Relaxed structures from a DFT study of interstitial H near the interface of amorphous HfO2 on amorphous SiO2

They can include metastable forms and reference structures, such as a clean host or a free molecule. Learned potentials proposed many of the starting structures, and made any amorphous part.

A periodic cell (HHf40O150Si35, net moment 1 μB), relaxed in r2SCAN:
226
Lattice="11 0 0 0 11 0 0 0 24.3671" pbc="T T T"
O 7.021 3.63 0.084
Si 8.015 2.335 0.186
Hf 8.014 7.315 0.183
Hf 3.32 10.632 0.246
O 1.388 3.253 0.536
O 0.92 8.821 0.63
O 7.046 1.212 0.903
Hf 4.326 7.534 0.897
O 1.652 0.491 1.021
O 9.335 2.755 1.07
Hf 10.552 4.609 1.163
O 6.215 8.017 1.217
O 8.739 5.745 1.435
O 9 8.655 1.407
Hf 10.894 10.513 1.421
Hf 7.28 10.067 1.479
O 3.975 0.929 1.778
O 3.491 9.304 1.828
O 9.033 0.113 1.991
Hf 2.254 2.14 2.147
O 0.632 5.869 2.251
O 4.149 3.372 2.528
O 3.428 6.697 2.466
Hf 5.654 1.948 2.701
O 0.172 1.333 2.86
O 7.38 2.996 2.942
O 5.814 10.802 2.912
O 0.208 9.194 3.004
Hf 9.238 1.872 3.127
O 9.827 4.075 3.24
Hf 7.926 4.954 3.244
Hf 1.592 7.602 3.219
O 7.523 9.146 3.302
O 1.508 3.461 3.433
Hf 9.35 8.345 3.431
Hf 3.737 10.446 3.516
O 5.986 5.5 3.592
Hf 4.026 5.102 3.704
O 2.53 0.978 3.91
Hf 0.392 5.016 4.319
O 8.345 6.69 4.339
O 8.16 0.601 4.359
O 10.909 7.131 4.397
O 2.796 8.766 4.412
O 5.344 1.701 4.623
O 2.216 5.982 4.607
Hf 6.67 10.11 4.859
Hf 1.113 1.986 5.028
O 9.995 2.273 5.17
O 4.68 10.2 5.236
O 3.868 3.873 5.318
O 9.234 9.134 5.346
O 7.66 4.408 5.424
O 6.145 8.19 5.436
O 4.515 6.282 5.566
O 0.296 0.147 5.705
Hf 6.583 6.238 5.66
O 1.27 3.869 5.844
O 10.168 5.293 6.023
Hf 9.203 0.317 6.082
Hf 4.128 8.362 6.123
Hf 9.819 7.305 6.2
Hf 4.455 2.212 6.355
O 2.432 1.639 6.616
Hf 9.101 3.603 6.578
Hf 2.736 5.153 6.584
O 7.284 10.651 6.705
O 8.042 6.784 7.066
O 0.452 8.035 7.126
O 8.376 1.823 7.152
O 2.777 9.72 7.337
Hf 0.822 10.071 7.264
O 3.127 7.03 7.416
O 4.887 0.567 7.537
O 5.927 2.895 7.592
O 9.793 10.321 7.781
O 3.429 3.681 7.938
O 5.081 8.733 7.888
O 10.989 3.042 8.003
O 1.255 5.496 8.047
O 5.817 5.769 8.104
Hf 6.772 0.98 8.231
Hf 1.826 2.251 8.502
O 8.788 4.24 8.481
O 0.884 0.47 8.712
Hf 1.672 7.405 8.792
Hf 4.022 10.335 8.938
Hf 7.784 6.03 8.952
Hf 5.111 4.017 9.235
Hf 10.812 4.627 9.236
O 9.78 6.486 9.276
Hf 4.908 7.366 9.341
O 3.324 1.269 9.496
O 0.426 8.938 9.576
O 6.094 10.44 9.587
O 8.432 1.123 9.652
O 3.185 8.483 9.655
Hf 10.082 10.809 9.746
O 6.941 7.598 9.819
O 3.778 5.79 9.91
O 5.964 2.201 10.047
O 6.874 4.629 10.206
O 1.385 3.532 10.268
O 1.068 6.276 10.511
Hf 7.972 2.916 10.577
O 9.058 9.268 10.657
O 9.838 3.702 10.897
Hf 10.413 7.678 10.898
O 3.991 3.64 11.005
Hf 7.052 9.355 10.993
O 10.822 0.898 11.169
O 5.123 8.322 11.298
O 3.89 10.577 11.258
Hf 4.197 1.665 11.375
Hf 2.589 5.065 11.438
Hf 0.273 2.618 11.893
O 8.999 6.639 11.933
Si 4.181 9.303 12.204
O 7.337 10.895 12.161
O 2.372 1.882 12.33
O 7.839 2.447 12.442
O 0.351 7.968 12.58
O 5.419 1.562 12.906
Si 6.986 1.194 13.042
O 1.046 4.359 12.958
O 3.492 5.913 12.983
O 7.271 8.218 12.99
O 2.933 8.693 13.031
Si 8.41 7.073 13.348
O 5.215 9.747 13.41
Si 1.859 1.439 13.836
O 0.333 1.928 13.783
O 1.992 10.869 14.018
Si 0.065 7.65 14.126
O 9.661 4.169 14.238
O 7.724 5.883 14.194
Si 6.166 8.678 14.15
O 9.462 7.831 14.332
Si 0.255 4.59 14.402
Si 4.326 6.046 14.351
O 5.362 7.314 14.408
Si 2.321 9.359 14.39
O 7.435 0.926 14.574
O 5.078 4.62 14.586
O 0.435 6.173 14.621
O 2.807 2.189 14.889
O 0.987 8.668 14.966
Si 8.425 4.758 15.135
O 7.04 9.392 15.313
O 3.413 9.316 15.583
O 7.236 3.813 15.74
O 3.465 6.293 15.723
O 0.722 3.922 15.798
Si 7.646 10.869 15.751
Si 5.617 3.925 15.954
O 4.95 2.477 16.279
O 9.187 10.93 16.28
Si 3.398 2.026 16.38
O 9.186 5.416 16.402
O 0.293 1.48 16.84
O 3.094 0.539 16.911
O 6.789 0.312 17.04
Si 0.894 2.99 17.099
Si 3.352 9.965 17.06
O 5.091 4.854 17.199
Si 4.211 6.229 17.169
O 2.496 2.952 17.365
O 5.317 7.391 17.399
Si 10.01 0.69 17.46
O 4.74 9.858 17.802
Si 8.957 5.74 17.956
O 2.341 9.104 17.986
O 7.643 6.602 18.114
Si 6.162 10.408 18.199
O 9.156 1.835 18.266
O 3.108 6.508 18.324
O 0.156 3.52 18.453
O 10.216 6.573 18.512
Si 6.462 7.559 18.53
O 7.032 9.077 18.52
O 10.419 10.606 18.6
O 8.707 4.381 18.789
Si 2.605 7.892 19.04
Si 9.694 3.146 19.07
O 5.996 0.308 19.508
O 1.242 7.587 19.791
Si 10.691 7.231 19.899
O 5.939 7.132 20.007
Si 9.926 10.215 20.097
O 3.665 8.378 20.182
O 9.897 8.607 20.237
O 8.451 10.79 20.398
Si 7.061 0.545 20.675
O 9.698 2.928 20.693
O 7.237 2.134 20.796
Si 4.773 7.567 21.043
O 10.479 6.152 21.095
O 10.925 10.9 21.176
Si 8.38 2.893 21.644
O 4.028 6.264 21.66
O 7.786 4.344 22.039
O 6.404 10.998 22.03
O 5.452 8.514 22.184
O 1.003 1.824 22.638
O 2.571 4.139 22.648
Si 0.432 0.281 22.653
O 5.16 4.141 22.724
Si 10.642 6.501 22.673
O 0.988 7.466 22.698
Si 3.869 5.148 22.826
O 1.744 10.229 22.923
O 8.577 2.06 23.037
Si 6.169 9.736 22.978
Si 6.66 4.598 23.19
O 9.377 7.334 23.167
H 4.179 2.251 23.43
Si 1.978 2.845 23.424
O 6.674 6.125 23.627
Si 1.598 8.651 23.563
O 3.336 1.836 23.681
O 10.799 5.224 23.659
O 3.209 8.548 23.822
O 7.505 9.31 23.785
O 10.435 10.966 23.852
O 5.26 10.31 24.204
O 3.861 5.878 24.252

A periodic cell (HHf40O150Si35, charge -1), relaxed in r2SCAN:
226
Lattice="11 0 0 0 11 0 0 0 24.3671" pbc="T T T"
O 7.015 3.704 0.089
Si 7.975 2.391 0.194
Hf 8.001 7.349 0.186
Hf 3.38 10.667 0.248
O 1.206 3.258 0.512
O 0.951 8.672 0.806
O 7.004 1.28 0.917
Hf 4.41 7.35 0.934
O 9.295 2.795 1.086
Hf 10.61 4.563 1.162
O 6.273 8.098 1.193
O 1.706 0.252 1.312
O 9.033 8.703 1.392
Hf 7.235 10.086 1.448
O 8.683 5.841 1.524
Hf 10.845 10.477 1.494
O 4.047 0.892 1.839
H 5.133 5.685 1.777
O 3.652 9.283 1.84
O 8.966 0.146 1.976
Hf 2.324 2.127 1.999
O 0.618 5.86 2.264
O 4.12 3.358 2.515
O 3.274 6.793 2.476
Hf 5.657 1.962 2.691
O 0.091 1.267 2.896
O 5.873 10.824 2.935
O 7.362 3.038 2.982
Hf 9.199 1.872 3.115
O 0.108 9.216 3.092
O 9.8 4.107 3.237
Hf 1.533 7.687 3.159
O 1.412 3.404 3.318
Hf 7.921 4.986 3.252
O 7.497 9.107 3.283
Hf 9.286 8.279 3.399
Hf 4.109 5.198 3.51
Hf 3.749 10.451 3.458
O 2.563 1.03 3.859
O 6.059 5.472 3.865
Hf 0.411 4.973 4.303
O 8.159 0.585 4.366
O 8.375 6.663 4.385
O 10.897 7.101 4.363
O 2.715 8.795 4.411
O 5.366 1.698 4.623
O 2.179 5.973 4.553
Hf 6.684 10.07 4.848
Hf 1.124 1.94 4.923
O 10.003 2.291 5.151
O 4.695 10.165 5.187
O 3.953 3.94 5.262
O 9.229 9.101 5.31
O 7.703 4.416 5.531
O 4.434 6.362 5.522
O 6.161 8.155 5.483
O 0.295 0.139 5.668
O 1.312 3.835 5.764
Hf 6.521 6.191 5.785
O 10.232 5.292 6.03
Hf 9.208 0.319 6.059
Hf 4.112 8.38 6.09
Hf 9.829 7.289 6.179
Hf 4.461 2.253 6.294
Hf 2.791 5.175 6.474
O 2.447 1.631 6.563
Hf 9.155 3.595 6.587
O 7.301 10.642 6.7
O 8.402 1.817 7.149
O 8.091 6.806 7.087
O 0.477 8.027 7.094
Hf 0.828 10.07 7.22
O 2.776 9.705 7.329
O 4.887 0.58 7.506
O 3.209 7.007 7.466
O 5.94 2.894 7.573
O 9.81 10.297 7.753
O 3.445 3.695 7.886
O 5.086 8.766 7.865
O 0.027 3.054 7.985
O 1.284 5.502 7.995
O 5.86 5.769 8
Hf 6.772 0.98 8.191
Hf 1.861 2.254 8.432
O 8.824 4.23 8.509
O 0.895 0.477 8.663
Hf 1.69 7.402 8.746
Hf 7.825 6.037 8.943
Hf 4.03 10.346 8.904
Hf 5.123 4.002 9.198
Hf 10.867 4.638 9.215
O 9.818 6.491 9.258
Hf 4.902 7.374 9.285
O 3.335 1.284 9.478
O 8.452 1.12 9.629
O 3.196 8.485 9.648
O 0.445 8.944 9.556
O 6.102 10.453 9.566
Hf 10.104 10.809 9.711
O 6.938 7.595 9.78
O 3.834 5.773 9.897
O 5.981 2.204 10.027
O 1.421 3.54 10.249
O 6.871 4.635 10.162
Hf 8.008 2.928 10.519
O 1.104 6.274 10.474
O 9.076 9.263 10.626
O 9.875 3.701 10.882
Hf 10.443 7.686 10.867
Hf 7.064 9.353 10.948
O 4.014 3.633 10.988
O 10.856 0.887 11.141
O 3.902 10.584 11.24
O 5.137 8.328 11.267
Hf 4.23 1.663 11.352
Hf 2.621 5.064 11.408
Hf 0.309 2.611 11.857
O 9.013 6.635 11.888
O 7.357 10.88 12.133
Si 4.197 9.305 12.177
O 2.405 1.883 12.32
O 7.873 2.438 12.387
O 0.385 7.931 12.556
O 5.457 1.56 12.886
O 1.052 4.354 12.948
O 7.285 8.208 12.949
Si 7.027 1.191 13.003
O 3.5 5.917 12.97
O 2.952 8.702 13.015
Si 8.425 7.066 13.303
O 5.231 9.745 13.387
Si 1.876 1.445 13.82
O 0.35 1.927 13.755
O 2.007 10.875 14.017
Si 0.086 7.632 14.101
Si 6.189 8.674 14.114
O 9.661 4.171 14.244
O 7.731 5.88 14.153
Si 4.334 6.056 14.336
O 9.48 7.819 14.287
Si 0.26 4.578 14.391
O 5.38 7.315 14.385
Si 2.338 9.363 14.376
O 7.501 0.918 14.531
O 5.076 4.626 14.579
O 0.446 6.161 14.622
O 2.811 2.202 14.882
O 1 8.662 14.937
Si 8.423 4.774 15.124
O 7.077 9.38 15.269
O 3.421 9.32 15.579
O 7.233 3.828 15.73
O 3.481 6.317 15.711
Si 7.667 10.86 15.717
O 0.711 3.909 15.795
Si 5.615 3.938 15.95
O 4.944 2.494 16.28
O 9.187 10.908 16.307
Si 3.393 2.038 16.376
O 9.154 5.464 16.39
O 0.283 1.471 16.845
O 3.098 0.546 16.895
O 6.755 0.302 16.966
Si 0.88 2.983 17.102
Si 3.352 9.973 17.056
O 5.091 4.872 17.191
Si 4.221 6.256 17.161
O 2.483 2.952 17.364
O 5.343 7.402 17.389
Si 10.01 0.677 17.484
O 4.731 9.87 17.816
Si 8.949 5.742 17.959
O 2.331 9.121 17.976
O 7.665 6.636 18.17
Si 6.163 10.432 18.17
O 9.144 1.821 18.276
O 3.112 6.54 18.307
O 0.135 3.512 18.451
O 10.237 6.518 18.527
Si 6.462 7.583 18.549
O 7.029 9.104 18.515
O 10.443 10.615 18.633
O 8.676 4.362 18.745
Si 2.597 7.914 19.04
Si 9.67 3.143 19.073
O 6.043 0.381 19.441
O 1.229 7.608 19.781
Si 10.688 7.219 19.906
O 5.912 7.157 20.011
Si 9.928 10.192 20.121
O 3.651 8.401 20.18
O 9.85 8.58 20.192
O 8.472 10.821 20.402
Si 7.066 0.563 20.657
O 9.667 2.96 20.696
O 7.225 2.15 20.818
O 10.506 6.167 21.125
Si 4.73 7.554 21.056
O 10.94 10.781 21.238
O 3.957 6.236 21.595
Si 8.354 2.931 21.663
O 7.768 4.388 22.049
O 6.366 10.945 21.951
O 5.416 8.491 22.204
O 0.997 1.765 22.602
O 2.553 4.017 22.624
Si 0.445 0.228 22.705
O 5.155 4.209 22.676
Si 10.614 6.553 22.703
Si 3.793 5.102 22.776
O 0.966 7.494 22.775
Si 6.167 9.725 22.96
O 8.554 2.096 23.053
O 9.331 7.389 23.122
O 1.736 10.189 23.069
Si 6.62 4.653 23.19
Si 1.972 2.75 23.468
O 6.624 6.183 23.643
O 10.705 5.282 23.707
Si 1.638 8.593 23.718
O 7.531 9.337 23.737
O 3.245 8.532 23.898
O 10.453 10.958 23.918
O 3.105 1.794 24.123
O 3.656 5.885 24.153
O 5.321 10.352 24.202

A periodic cell (HHf40O150Si35, charge -1), relaxed in r2SCAN:
226
Lattice="11 0 0 0 11 0 0 0 24.3671" pbc="T T T"
O 7.074 3.654 0.076
Hf 8.028 7.333 0.147
Si 8.031 2.333 0.197
Hf 3.308 10.877 0.26
O 1.222 3.332 0.516
O 0.887 8.892 0.617
O 7.054 1.222 0.933
Hf 4.325 7.689 0.882
O 9.354 2.737 1.089
Hf 10.624 4.586 1.149
O 6.25 8.02 1.219
O 1.702 0.549 1.332
O 8.702 5.765 1.419
O 8.975 8.616 1.441
Hf 7.294 10.029 1.495
Hf 10.952 10.562 1.521
O 4.109 0.956 1.831
O 3.413 9.384 1.83
O 9.011 0.099 1.96
Hf 2.602 2.494 2.022
H 2.775 4.512 2.125
O 0.614 5.877 2.281
O 3.495 6.857 2.495
O 4.482 3.282 2.66
Hf 5.823 1.819 2.765
O 5.797 10.685 2.918
O 7.415 3.016 2.97
O 0.204 9.095 3.001
Hf 9.249 1.835 3.136
Hf 7.897 4.971 3.137
O 0.005 0.96 3.206
O 9.782 4.12 3.217
Hf 1.617 7.599 3.214
O 1.21 3.248 3.311
Hf 9.345 8.284 3.428
O 7.566 9.16 3.368
Hf 3.687 10.499 3.476
Hf 4.018 5.098 3.56
O 6.004 5.576 3.55
O 2.677 1.177 3.875
Hf 0.367 4.917 4.318
O 8.352 6.649 4.303
O 8.123 0.601 4.359
O 10.917 7.059 4.426
O 2.186 5.91 4.524
O 2.705 8.773 4.452
O 5.509 1.543 4.723
Hf 1.105 1.859 4.928
Hf 6.603 10.134 4.865
O 9.968 2.304 5.177
O 4.604 10.171 5.215
O 3.932 3.865 5.253
O 7.586 4.407 5.424
O 6.114 8.192 5.428
O 9.326 9.069 5.355
O 4.47 6.287 5.52
Hf 6.534 6.235 5.591
O 1.32 3.805 5.745
O 0.296 0.117 5.778
O 10.172 5.224 6.024
Hf 9.204 0.284 6.061
Hf 4.088 8.352 6.093
Hf 9.836 7.247 6.212
Hf 4.461 2.178 6.3
Hf 9.013 3.582 6.534
Hf 2.776 5.112 6.51
O 2.449 1.599 6.593
O 7.294 10.604 6.702
O 8.025 6.751 7.019
O 8.372 1.78 7.145
O 0.459 7.968 7.141
Hf 0.788 10.007 7.318
O 3.144 6.983 7.405
O 2.751 9.688 7.353
O 4.888 0.538 7.525
O 5.923 2.862 7.579
O 9.761 10.306 7.797
O 3.434 3.669 7.895
O 5.064 8.718 7.872
O 0.007 3.001 7.988
O 1.269 5.447 7.995
O 5.797 5.744 8.083
Hf 6.768 0.948 8.21
Hf 1.833 2.211 8.44
O 8.78 4.201 8.471
O 0.879 0.439 8.743
Hf 1.696 7.342 8.778
Hf 7.774 6.002 8.903
Hf 4.014 10.313 8.918
Hf 5.103 3.987 9.198
Hf 10.823 4.588 9.187
O 9.775 6.461 9.22
Hf 4.905 7.344 9.31
O 3.331 1.256 9.48
O 0.431 8.899 9.547
O 8.429 1.111 9.649
O 6.099 10.414 9.576
O 3.187 8.453 9.653
O 6.944 7.571 9.79
Hf 10.065 10.807 9.754
O 3.75 5.78 9.891
O 5.963 2.18 10.035
O 6.862 4.613 10.178
O 1.391 3.509 10.251
O 1.052 6.228 10.478
Hf 7.973 2.911 10.551
O 9.062 9.24 10.643
O 9.844 3.684 10.873
Hf 10.408 7.641 10.853
O 3.998 3.626 10.987
Hf 7.053 9.326 10.97
O 10.794 0.869 11.205
O 3.896 10.56 11.24
Hf 4.209 1.649 11.348
O 5.131 8.3 11.284
Hf 2.588 5.038 11.416
Hf 0.282 2.605 11.864
O 8.989 6.617 11.909
Si 4.186 9.284 12.182
O 7.344 10.863 12.151
O 2.382 1.874 12.312
O 7.841 2.425 12.418
O 0.361 7.91 12.538
O 5.427 1.534 12.888
O 1.034 4.346 12.947
Si 6.996 1.169 13.023
O 3.487 5.89 12.976
O 7.27 8.2 12.98
O 2.932 8.684 13.006
Si 8.412 7.056 13.325
O 5.214 9.729 13.396
Si 1.867 1.439 13.818
O 0.344 1.933 13.771
O 1.997 10.868 14.004
Si 0.073 7.623 14.088
Si 6.168 8.665 14.139
O 7.728 5.879 14.194
O 9.653 4.16 14.254
Si 4.321 6.035 14.342
O 9.472 7.818 14.296
Si 0.252 4.57 14.394
O 5.359 7.303 14.398
Si 2.321 9.354 14.362
O 7.448 0.907 14.56
O 5.08 4.613 14.586
O 0.435 6.154 14.617
O 2.816 2.189 14.871
O 0.984 8.657 14.921
Si 8.427 4.764 15.149
O 7.039 9.382 15.303
O 3.407 9.304 15.56
O 3.466 6.287 15.719
Si 7.652 10.857 15.747
O 7.236 3.819 15.753
O 0.719 3.906 15.794
Si 5.615 3.923 15.957
O 4.95 2.473 16.276
O 9.19 10.908 16.291
Si 3.397 2.022 16.366
O 9.182 5.431 16.415
O 0.288 1.464 16.845
O 3.093 0.532 16.884
O 6.8 0.308 17.039
Si 3.357 9.96 17.035
Si 0.888 2.975 17.098
O 5.082 4.849 17.2
Si 4.207 6.229 17.168
O 2.492 2.939 17.355
O 5.319 7.384 17.403
Si 9.998 0.688 17.473
O 4.755 9.858 17.756
Si 8.957 5.75 17.974
O 2.351 9.108 17.969
O 7.634 6.598 18.133
O 9.132 1.853 18.234
Si 6.163 10.407 18.198
O 3.103 6.514 18.319
O 0.151 3.508 18.449
O 10.207 6.589 18.535
Si 6.453 7.558 18.547
O 7.027 9.074 18.52
O 10.4 10.648 18.654
O 8.713 4.388 18.8
Si 2.614 7.905 19.036
Si 9.686 3.139 19.067
O 5.971 0.295 19.511
O 1.245 7.614 19.774
Si 10.698 7.258 19.916
O 5.928 7.14 20.022
O 3.679 8.401 20.166
Si 9.9 10.245 20.152
O 9.906 8.634 20.251
O 8.402 10.771 20.426
Si 7.014 0.536 20.703
O 9.688 2.889 20.68
O 7.22 2.122 20.799
O 10.511 6.194 21.125
Si 4.761 7.582 21.063
O 10.857 10.944 21.255
Si 8.374 2.868 21.644
O 3.99 6.3 21.669
O 7.815 4.33 22.02
O 6.336 0.01 22.055
O 5.452 8.523 22.2
O 1.037 1.926 22.575
Si 0.427 0.407 22.696
O 2.589 4.201 22.728
O 5.194 4.221 22.699
Si 10.661 6.621 22.69
O 0.992 7.601 22.677
Si 3.895 5.192 22.867
O 8.571 2.038 23.039
Si 6.139 9.749 23.02
O 1.744 10.374 22.96
O 9.384 7.464 23.123
Si 6.69 4.609 23.172
Si 1.995 2.884 23.483
O 6.745 6.142 23.573
Si 1.607 8.777 23.569
O 10.783 5.37 23.714
O 3.204 8.674 23.801
O 7.509 9.344 23.784
O 10.502 0.145 23.959
O 3.188 1.961 24.1
O 3.935 5.992 24.263
O 5.246 10.256 24.284

A periodic cell (HHf40O150Si35, charge -1), relaxed in r2SCAN:
226
Lattice="11 0 0 0 11 0 0 0 24.3671" pbc="T T T"
O 6.979 3.679 0.056
O 5.285 10.145 0.051
Si 7.962 2.378 0.183
Hf 8.016 7.334 0.166
O 0.685 8.777 0.533
O 1.127 3.342 0.587
O 7.005 1.25 0.924
Hf 4.292 7.667 0.932
O 1.679 0.326 1.088
O 9.268 2.812 1.08
Hf 10.574 4.653 1.169
O 6.223 7.967 1.283
O 8.992 8.669 1.429
Hf 10.876 10.477 1.375
O 8.69 5.797 1.491
Hf 7.265 10.042 1.5
O 4.016 0.848 1.81
O 9.008 0.128 1.983
Hf 2.266 2.1 1.993
O 3.208 9.05 2.109
O 0.646 5.899 2.296
O 4.202 3.353 2.533
O 3.473 6.6 2.463
Hf 5.662 1.922 2.68
O 0.169 1.36 2.842
O 5.815 10.749 2.925
O 7.372 3.007 2.977
O 0.229 9.163 2.988
Hf 9.242 1.87 3.08
O 9.834 4.118 3.236
Hf 7.921 4.959 3.229
Hf 1.734 7.692 3.216
O 7.566 9.145 3.347
O 1.537 3.449 3.392
Hf 9.386 8.3 3.411
Hf 3.714 10.434 3.45
Hf 4.043 5.059 3.678
O 6.008 5.498 3.662
O 2.551 0.994 3.857
Hf 0.426 5.008 4.31
O 8.375 6.67 4.336
O 8.168 0.602 4.359
O 10.95 7.121 4.415
O 5.392 1.651 4.634
O 2.236 5.962 4.598
O 2.675 8.741 4.635
Hf 1.152 1.981 4.945
Hf 6.656 10.115 4.851
O 10.026 2.298 5.142
O 4.657 10.157 5.194
O 3.912 3.862 5.341
O 9.327 9.105 5.326
O 7.678 4.416 5.457
O 6.163 8.181 5.464
O 0.315 0.158 5.637
O 4.51 6.279 5.595
Hf 6.576 6.232 5.69
O 1.298 3.863 5.815
Hf 9.229 0.321 6.046
O 10.215 5.29 6.021
Hf 4.134 8.356 6.144
Hf 9.866 7.298 6.204
Hf 4.486 2.176 6.329
O 2.457 1.621 6.582
Hf 9.132 3.6 6.556
Hf 2.779 5.146 6.579
O 7.322 10.635 6.698
O 8.415 1.814 7.143
O 8.082 6.791 7.065
O 0.486 8.03 7.15
Hf 0.866 10.069 7.169
O 2.803 9.698 7.387
O 4.915 0.539 7.539
O 3.19 7.003 7.481
O 5.948 2.867 7.592
O 9.85 10.304 7.743
O 3.444 3.673 7.944
O 5.109 8.738 7.915
O 0.032 3.031 8.003
O 1.275 5.504 8.035
O 5.854 5.755 8.079
Hf 6.808 0.958 8.217
Hf 1.857 2.228 8.467
O 8.832 4.237 8.467
O 0.928 0.437 8.651
Hf 1.697 7.412 8.803
Hf 7.814 6.016 8.938
Hf 4.048 10.324 8.954
Hf 5.139 3.991 9.226
Hf 10.849 4.617 9.224
O 9.805 6.475 9.286
Hf 4.928 7.352 9.338
O 3.347 1.264 9.497
O 8.463 1.096 9.643
O 0.445 8.93 9.619
O 6.134 10.435 9.6
O 3.212 8.468 9.692
Hf 10.144 10.768 9.708
O 6.965 7.574 9.826
O 3.823 5.768 9.926
O 5.989 2.183 10.052
O 6.907 4.602 10.186
O 1.416 3.53 10.265
O 1.098 6.267 10.511
Hf 8 2.882 10.572
O 9.083 9.257 10.653
O 9.86 3.688 10.889
Hf 10.427 7.659 10.908
O 4.022 3.627 11.009
Hf 7.082 9.345 10.993
O 10.878 0.896 11.109
O 5.156 8.315 11.303
O 3.915 10.57 11.258
Hf 4.221 1.657 11.373
Hf 2.617 5.052 11.433
Hf 0.301 2.608 11.87
O 9.001 6.64 11.955
Si 4.2 9.29 12.199
O 7.356 10.866 12.197
O 2.396 1.882 12.329
O 7.868 2.413 12.441
O 0.366 7.94 12.591
O 5.439 1.555 12.906
O 1.044 4.349 12.963
O 3.507 5.902 12.99
O 7.281 8.221 13.02
O 2.942 8.684 13.011
Si 7.002 1.177 13.059
Si 8.417 7.075 13.37
O 5.215 9.742 13.418
Si 1.868 1.434 13.828
O 0.34 1.912 13.761
O 1.997 10.862 13.998
Si 0.077 7.636 14.137
O 7.729 5.888 14.22
Si 6.168 8.683 14.17
O 9.658 4.17 14.269
O 9.477 7.829 14.349
Si 0.257 4.579 14.408
Si 4.334 6.044 14.361
O 5.366 7.315 14.425
Si 2.332 9.353 14.37
O 7.408 0.932 14.61
O 5.091 4.62 14.599
O 0.443 6.161 14.639
O 2.809 2.186 14.885
O 1.004 8.661 14.963
Si 8.431 4.771 15.169
O 7.024 9.406 15.342
O 3.43 9.317 15.554
O 3.461 6.285 15.726
O 7.24 3.825 15.774
O 0.726 3.909 15.803
Si 7.642 10.877 15.79
Si 5.617 3.923 15.971
O 4.953 2.469 16.277
O 9.199 10.937 16.27
Si 3.399 2.021 16.378
O 9.188 5.443 16.429
O 0.302 1.476 16.845
O 3.086 0.533 16.893
Si 3.364 9.961 17.033
O 6.84 0.311 17.122
Si 0.898 2.985 17.112
O 5.068 4.842 17.212
Si 4.183 6.215 17.185
O 2.503 2.949 17.366
O 5.277 7.38 17.443
Si 10.009 0.697 17.462
O 4.768 9.868 17.737
O 2.352 9.095 17.944
Si 8.936 5.76 17.986
O 7.582 6.56 18.131
O 9.155 1.855 18.243
Si 6.162 10.391 18.247
O 3.063 6.49 18.321
O 0.162 3.516 18.465
O 10.158 6.637 18.547
O 7.015 9.045 18.545
Si 6.426 7.537 18.574
O 10.402 10.621 18.61
O 8.718 4.39 18.801
Si 2.595 7.899 19.023
Si 9.693 3.147 19.078
O 5.921 0.227 19.588
O 1.227 7.621 19.766
Si 10.679 7.283 19.928
O 5.914 7.132 20.059
O 3.671 8.411 20.131
Si 9.893 10.273 20.118
O 9.919 8.669 20.291
O 8.387 10.781 20.353
Si 7.007 0.517 20.733
O 9.66 2.913 20.692
O 7.194 2.108 20.791
O 10.478 6.207 21.123
Si 4.723 7.599 21.064
O 10.824 0.059 21.18
Si 8.329 2.887 21.632
O 3.913 6.332 21.654
O 7.743 4.345 21.99
O 6.466 10.988 22.14
O 5.388 8.54 22.218
H 3.923 0.355 22.572
O 1.034 1.912 22.649
Si 0.378 0.402 22.657
O 5.127 4.271 22.673
Si 10.666 6.609 22.693
O 1.047 7.516 22.668
O 2.505 4.245 22.762
Si 3.824 5.228 22.854
O 1.608 10.288 22.887
O 8.527 2.086 23.04
Si 6.628 4.639 23.146
Si 6.114 9.729 23.054
O 9.403 7.457 23.166
Si 1.931 2.94 23.544
O 6.734 6.169 23.56
Si 1.547 8.751 23.569
O 10.752 5.346 23.706
O 7.484 9.287 23.814
O 10.384 0.134 23.873
O 3.141 8.749 23.911
O 3.882 6.037 24.24
O 3.119 2.1 24.264
Hf 3.408 10.972 24.288
